Relaxed surfaces of Cu2SO5 (C2/m)

Miller indices refer to the conventional cell with roughly a = 9.4 Å, b = 6.3 Å, c = 7.6 Å, beta = 122.3°. A slab's termination, or an adsorbate's site, needn't be the most stable one. Unless it was free, the lattice is the bulk crystal's, which may come from another functional.

A (001) slab (16 Cu, 40 O and 8 S atoms), relaxed in RPBE:
64
Lattice="6.5554 0 0 0 9.7484 0 0 0 28.0742" pbc="T T F"
O 0.154 1.29 7.041
O 3.433 6.158 7.038
S 0.58 0.957 8.373
S 3.856 5.83 8.372
O 4.544 4.473 8.525
O 1.268 9.349 8.521
O 1.8 1.909 8.814
O 5.077 6.782 8.811
O 6.059 1.055 9.428
O 2.779 5.932 9.424
Cu 2.909 0.347 9.491
Cu 6.185 5.221 9.492
O 0.332 3.717 10.52
O 3.61 8.591 10.519
Cu 2.066 2.787 10.594
Cu 5.343 7.662 10.591
Cu 5.323 2.531 10.652
Cu 2.044 7.408 10.65
O 3.637 1.625 10.767
O 0.359 6.5 10.765
O 2.354 3.882 12.242
O 4.823 3.91 12.16
Cu 0.331 4.812 12.154
O 1.544 8.791 12.156
O 5.632 8.756 12.242
Cu 3.61 9.688 12.153
O 0.303 1.13 12.591
O 3.586 6.001 12.59
S 3.611 4.56 12.828
S 0.332 9.437 12.827
O 3.649 0.987 13.793
O 0.373 5.859 13.794
O 3.649 4.192 14.281
O 0.373 9.068 14.28
S 3.611 0.619 15.246
S 0.332 5.491 15.247
O 0.303 4.049 15.483
O 3.586 8.926 15.484
O 2.354 1.297 15.832
O 5.632 6.171 15.832
Cu 0.331 0.367 15.92
O 4.823 1.269 15.914
Cu 3.61 5.239 15.921
O 1.544 6.137 15.918
O 3.637 3.554 17.307
O 0.359 8.428 17.309
Cu 5.323 2.649 17.422
Cu 2.044 7.52 17.424
Cu 2.066 2.392 17.481
Cu 5.343 7.266 17.483
O 0.332 1.463 17.554
O 3.61 6.337 17.555
O 6.059 4.124 18.646
Cu 2.909 4.832 18.583
O 2.779 8.996 18.65
Cu 6.185 9.707 18.582
O 1.8 3.27 19.261
O 5.077 8.146 19.263
O 4.544 0.706 19.55
O 1.268 5.578 19.553
S 0.58 4.222 19.701
S 3.856 9.098 19.702
O 0.154 3.889 21.033
O 3.433 8.77 21.036

A (001) slab with H added as an adsorbate (16 Cu, 1 H, 40 O and 8 S atoms, net moment 1 μB), relaxed in RPBE with the first 32 atoms held:
65
Lattice="6.5554 0 0 0 9.7484 0 0 0 28.0742" pbc="T T F"
O 0.154 1.29 5.791
O 3.433 6.158 5.788
S 0.58 0.957 7.123
S 3.856 5.83 7.122
O 4.544 4.473 7.275
O 1.268 9.349 7.271
O 1.8 1.909 7.564
O 5.077 6.782 7.561
Cu 2.909 0.347 8.241
O 6.059 1.055 8.178
Cu 6.185 5.221 8.242
O 2.779 5.932 8.174
Cu 2.066 2.787 9.344
O 0.332 3.717 9.27
Cu 5.343 7.662 9.341
O 3.61 8.591 9.269
Cu 5.323 2.531 9.402
Cu 2.044 7.408 9.4
O 3.637 1.625 9.517
O 0.359 6.5 9.515
O 4.823 3.91 10.91
Cu 0.331 4.812 10.904
O 1.544 8.791 10.906
Cu 3.61 9.688 10.903
O 2.354 3.882 10.992
O 5.632 8.756 10.992
O 0.303 1.13 11.341
O 3.586 6.001 11.34
S 3.611 4.56 11.578
S 0.332 9.437 11.577
O 3.649 0.987 12.543
O 0.373 5.859 12.544
O 3.654 4.193 13.032
O 0.374 9.109 13.041
S 3.666 0.572 13.984
S 0.358 5.458 14.002
O 0.356 4.006 14.195
O 3.674 8.884 14.201
Cu 0.339 0.709 14.434
O 2.418 1.23 14.615
O 4.866 1.263 14.642
O 1.589 6.107 14.644
Cu 3.631 5.217 14.677
O 5.689 6.108 14.669
O 3.712 3.471 16.143
O 0.405 1.563 16.196
Cu 2.159 2.357 16.254
Cu 5.392 2.644 16.254
O 3.62 6.129 16.388
Cu 2.017 7.168 16.45
Cu 5.33 6.905 16.656
O 0.357 7.804 16.897
Cu 0.244 9.602 16.885
Cu 2.977 4.641 17.475
O 6.18 4.036 17.594
O 2.831 8.843 17.624
O 1.874 3.031 18.152
O 4.893 0.221 18.403
O 4.687 7.499 18.542
S 3.987 8.823 18.552
S 0.701 3.989 18.658
O 1.441 5.323 18.651
O 0.234 3.56 19.954
O 3.297 8.927 20.008
H 3.971 9.241 20.643
